Relaxed surfaces of BaTa6O16 (Amm2)

Miller indices refer to the conventional cell with roughly a = 3.9 Å, b = 10.3 Å, c = 15.2 Å. A slab's termination, or an adsorbate's site, needn't be the most stable one. Unless it was free, the lattice is the bulk crystal's, which may come from another functional.

A (012) slab (6 Ba, 96 O and 36 Ta atoms), relaxed in r2SCAN with the first 46 atoms held:
138
Lattice="7.7634 0 0 0 25.5294 0 0 0 24.3085" pbc="T T F"
O 1.941 6.257 9.947
O 5.823 6.257 9.947
O 1.941 3.76 9.993
O 5.823 3.76 9.993
O 1.941 12.119 10.069
O 5.823 12.119 10.069
O 1.941 15.003 10.127
O 5.823 15.003 10.127
O 0 8.154 10.35
O 3.882 8.154 10.35
Ba 0 16.908 10.514
Ba 3.882 16.908 10.514
Ta 1.941 1.848 10.608
Ta 5.823 1.848 10.608
Ta 1.941 8.239 10.628
Ta 5.823 8.239 10.628
O 0 1.834 10.686
O 3.882 1.834 10.686
O 1.941 21.876 10.718
O 5.823 21.876 10.718
O 0 19.698 11.247
O 3.882 19.698 11.247
Ta 1.941 23.788 11.192
Ta 5.823 23.788 11.192
O 0 23.866 11.297
O 3.882 23.866 11.297
Ta 1.941 13.539 11.397
Ta 5.823 13.539 11.397
O 0 13.618 11.407
O 3.882 13.618 11.407
Ta 1.941 19.939 11.411
Ta 5.823 19.939 11.411
O 1.941 0.199 11.626
O 5.823 0.199 11.626
Ta 1.941 4.972 11.642
Ta 5.823 4.972 11.642
O 0 5.01 11.693
O 3.882 5.01 11.693
O 1.941 9.626 11.902
O 5.823 9.626 11.902
O 1.941 18.003 12.003
O 5.823 18.003 12.003
O 1.941 7 12.271
O 5.823 7 12.271
O 1.941 2.972 12.363
O 5.823 2.972 12.363
O 1.944 1.416 6.364
O 5.826 1.416 6.364
O 1.94 4.615 6.91
O 5.822 4.615 6.91
O 1.937 23.424 6.91
O 5.818 23.424 6.91
O -0.001 18.648 7.325
O 3.881 18.648 7.324
O 1.939 20.601 7.282
O 5.821 20.601 7.282
O 0.005 25.258 7.416
O 3.887 25.258 7.416
O 1.941 13.136 7.49
O 5.822 13.136 7.49
Ta 1.976 25.311 7.465
Ta 5.858 25.311 7.465
Ta 1.937 2.923 7.556
Ta 5.818 2.923 7.556
O 1.94 16.727 7.606
O 5.822 16.727 7.606
Ta 1.941 18.667 7.694
Ta 5.822 18.667 7.694
O 3.88 3.007 7.929
O 7.762 3.007 7.929
O 0 11.19 7.993
O 3.882 11.19 7.993
Ta 1.941 14.843 8.204
Ta 5.822 14.843 8.204
O 0 15.013 8.262
O 3.881 15.013 8.262
Ta 1.933 22.165 8.289
Ta 5.815 22.165 8.289
Ba -0.001 5.852 8.375
Ba 3.881 5.852 8.375
Ta 1.941 11.262 8.459
Ta 5.823 11.262 8.459
O 3.879 22.1 8.638
O 7.761 22.1 8.638
O 1.941 1.172 8.843
O 5.823 1.172 8.843
O 1.941 9.441 8.989
O 5.822 9.441 8.989
O 1.944 24.13 9.362
O 5.826 24.13 9.362
O 1.941 18.906 9.505
O 5.822 18.906 9.505
O 1.941 14.962 12.836
O 5.822 14.961 12.836
O 1.94 12.41 12.926
O 5.821 12.41 12.926
O 1.94 20.749 13.083
O 5.822 20.75 13.083
O 0 17.083 13.63
O 3.882 17.083 13.63
O 1.941 4.948 13.774
O 5.822 4.948 13.774
O 0.001 10.503 13.795
O 3.882 10.503 13.795
Ta 1.95 10.638 13.867
Ta 5.832 10.638 13.868
Ta 1.941 17.169 13.989
Ta 5.823 17.169 13.989
Ta 1.939 2.953 14.239
Ta 5.821 2.953 14.239
Ta 1.941 6.993 14.17
Ta 5.823 6.993 14.17
Ba 0.001 24.832 14.269
Ba 3.882 24.839 14.262
O 1.941 1.11 14.541
O 5.824 1.11 14.541
Ta 1.938 13.852 14.51
Ta 5.82 13.852 14.51
O 3.881 6.756 14.601
O 7.762 6.756 14.601
O 1.939 8.757 14.628
O 5.821 8.757 14.628
O 1.942 22.845 14.617
O 5.823 22.845 14.618
O 0.001 3.099 14.724
O 3.882 3.098 14.723
O 0 13.852 14.74
O 3.882 13.852 14.74
O 1.941 18.876 14.878
O 5.823 18.876 14.878
Ta 1.94 20.926 14.923
Ta 5.822 20.926 14.923
O 1.941 15.75 15.23
O 5.823 15.749 15.23
O 1.943 11.956 15.251
O 5.825 11.956 15.251
O 0.001 20.942 15.443
O 3.882 20.942 15.443
